Relaxed point defects in Ca3Zr2O7 (Cmcm)

Each is one defect in a periodic cell, named by the atoms that it adds and removes. Nearby atoms may have rearranged, and its site needn't be the most stable one. Unless it was free, the lattice is the bulk crystal's, which may come from another functional.

La in place of one Ca atom (Ca23LaO56Zr16, charge +1), relaxed in HSE06:
96
Lattice="0 11.5056 0 -9.9236 2.8764 -5.7381 -9.9236 -2.8764 5.7381" pbc="T T T"
O -9.922 6.623 -4.521
O -9.922 12.393 -4.536
Zr -11.963 7.209 -4.317
Zr -7.882 7.209 -4.317
Zr -11.965 12.897 -4.321
Zr -7.88 12.897 -4.321
La -9.923 4.271 -4.065
Ca -9.922 10.042 -4.069
O -12.262 5.425 -3.189
O -7.583 5.425 -3.189
O -12.336 11.207 -3.161
O -7.51 11.207 -3.161
O -11.492 2.616 -2.599
O -8.352 2.617 -2.6
O -11.533 8.325 -2.559
O -8.312 8.326 -2.56
Ca -13.745 1.524 -1.713
Ca -6.099 1.524 -1.712
Ca -16.032 4.408 -1.722
Ca -3.811 4.408 -1.722
O -9.922 4.894 -1.65
Ca -13.746 7.307 -1.693
Ca -6.099 7.307 -1.692
Ca -16.027 10.156 -1.726
Ca -3.817 10.156 -1.727
O -9.922 10.651 -1.683
Zr -11.963 4.328 -1.414
Zr -7.881 4.329 -1.414
Zr -11.932 10.076 -1.443
Zr -7.912 10.076 -1.443
O -15.854 0.893 -1.188
O -3.99 0.893 -1.188
Ca -9.922 1.468 -1.204
O -13.914 3.771 -1.186
O -5.931 3.771 -1.186
O -15.858 6.643 -1.194
O -3.987 6.644 -1.193
Ca -9.922 7.235 -1.189
O -13.909 9.539 -1.187
O -5.935 9.539 -1.186
O -12.318 0.306 -0.301
O -7.528 0.307 -0.301
O -17.444 3.164 -0.281
O -2.401 3.164 -0.28
O -12.338 6.054 -0.295
O -7.506 6.054 -0.295
O -17.418 8.913 -0.286
O -2.427 8.913 -0.286
O -18.222 0.279 0.293
O -1.624 0.28 0.294
O -11.525 3.18 0.306
O -8.32 3.18 0.306
O -18.236 6.054 0.311
O -1.608 6.055 0.312
O -11.522 8.931 0.303
O -8.323 8.931 0.302
Ca -16.02 7.102 1.145
Ca -3.825 7.101 1.146
Ca -13.743 9.977 1.145
Ca -6.102 9.977 1.145
O -9.922 0.851 1.211
Ca -16.026 1.342 1.152
Ca -3.819 1.341 1.153
Ca -13.742 4.214 1.177
Ca -6.103 4.214 1.178
O -9.923 6.608 1.201
Zr -11.933 1.43 1.414
Zr -7.912 1.43 1.414
Zr -11.936 7.187 1.421
Zr -7.909 7.187 1.42
O -13.908 1.971 1.679
O -5.936 1.971 1.679
Ca -9.922 4.288 1.682
O -15.852 4.853 1.7
O -3.993 4.852 1.7
O -13.908 7.736 1.671
O -5.937 7.736 1.672
Ca -9.922 10.027 1.678
O -15.856 10.61 1.695
O -3.989 10.61 1.695
O -12.322 -0.299 2.572
O -7.523 -0.299 2.571
O -12.328 5.461 2.58
O -7.517 5.461 2.58
O -11.528 2.573 3.176
O -8.316 2.573 3.175
O -11.524 8.334 3.17
O -8.321 8.334 3.169
O -9.922 4.894 4.087
O -9.922 -0.877 4.153
Zr -11.959 -1.424 4.263
Zr -7.886 -1.424 4.263
Zr -11.939 4.318 4.282
Zr -7.905 4.318 4.282
Ca -9.923 1.469 4.541
Ca -9.922 7.223 4.531

La in place of one Ca atom (Ca23LaO56Zr16, charge -1), relaxed in HSE06:
96
Lattice="0 11.5056 0 -9.9236 2.8764 -5.7381 -9.9236 -2.8764 5.7381" pbc="T T T"
La -9.924 4.542 -4.601
Ca -9.924 9.963 -4.533
Zr -11.974 7.177 -4.267
Zr -7.874 7.177 -4.267
Zr -11.94 12.903 -4.312
Zr -7.908 12.904 -4.312
O -9.924 12.331 -4.071
O -9.924 6.877 -3.996
O -11.543 3.179 -3.227
O -8.306 3.179 -3.227
O -11.586 8.998 -3.171
O -8.262 8.998 -3.171
O -12.381 6.053 -2.565
O -7.467 6.053 -2.565
O -12.325 11.813 -2.563
O -7.523 11.813 -2.564
O -15.833 0.867 -1.669
O -4.015 0.867 -1.669
Ca -9.924 1.436 -1.677
O -13.915 3.756 -1.707
O -5.933 3.755 -1.708
O -15.86 6.617 -1.69
O -3.988 6.617 -1.69
Ca -9.925 7.262 -1.654
O -13.927 9.508 -1.655
O -5.921 9.507 -1.655
Zr -11.952 4.317 -1.435
Zr -7.896 4.317 -1.436
Zr -11.952 10.073 -1.422
Zr -7.897 10.073 -1.422
O -9.924 4.896 -1.316
Ca -13.741 1.521 -1.166
Ca -6.108 1.521 -1.166
Ca -16.038 10.151 -1.152
Ca -3.81 10.151 -1.152
O -9.924 10.627 -1.178
Ca -16.031 4.383 -1.129
Ca -3.817 4.382 -1.129
Ca -13.764 7.274 -1.13
Ca -6.085 7.273 -1.13
O -18.202 11.081 -0.367
O -1.646 11.082 -0.367
O -11.519 2.58 -0.325
O -8.329 2.58 -0.325
O -18.233 5.426 -0.323
O -1.616 5.426 -0.323
O -11.536 8.313 -0.311
O -8.312 8.313 -0.311
O -17.461 2.578 0.293
O -2.387 2.577 0.294
O -12.317 5.434 0.274
O -7.531 5.434 0.274
O -17.415 8.295 0.296
O -2.434 8.295 0.296
O -12.351 11.211 0.296
O -7.497 11.211 0.295
O -13.915 1.996 1.166
O -5.934 1.996 1.166
Ca -9.924 4.249 1.162
O -15.801 4.874 1.171
O -4.047 4.874 1.171
O -13.91 7.715 1.198
O -5.939 7.715 1.198
Ca -9.925 10.039 1.215
O -15.852 10.59 1.204
O -3.996 10.589 1.205
Zr -11.958 1.412 1.449
Zr -7.89 1.412 1.449
Zr -11.936 7.172 1.447
Zr -7.912 7.172 1.448
O -9.924 0.862 1.642
O -9.924 6.574 1.649
Ca -16.009 1.327 1.704
Ca -3.84 1.326 1.704
Ca -13.725 4.229 1.724
Ca -6.124 4.229 1.724
Ca -16.023 7.076 1.74
Ca -3.826 7.076 1.74
Ca -13.727 9.958 1.749
Ca -6.122 9.958 1.749
O -11.528 8.901 2.544
O -8.321 8.901 2.544
O -11.508 3.158 2.563
O -8.34 3.158 2.563
O -12.363 0.287 3.14
O -7.485 0.287 3.139
O -12.341 6.011 3.144
O -7.508 6.011 3.144
Ca -9.924 1.529 3.994
Ca -9.925 7.173 4.045
Zr -11.937 -1.45 4.329
Zr -7.912 -1.45 4.329
Zr -11.949 4.298 4.327
Zr -7.9 4.298 4.327
O -9.924 -0.836 4.437
O -9.924 4.865 4.545
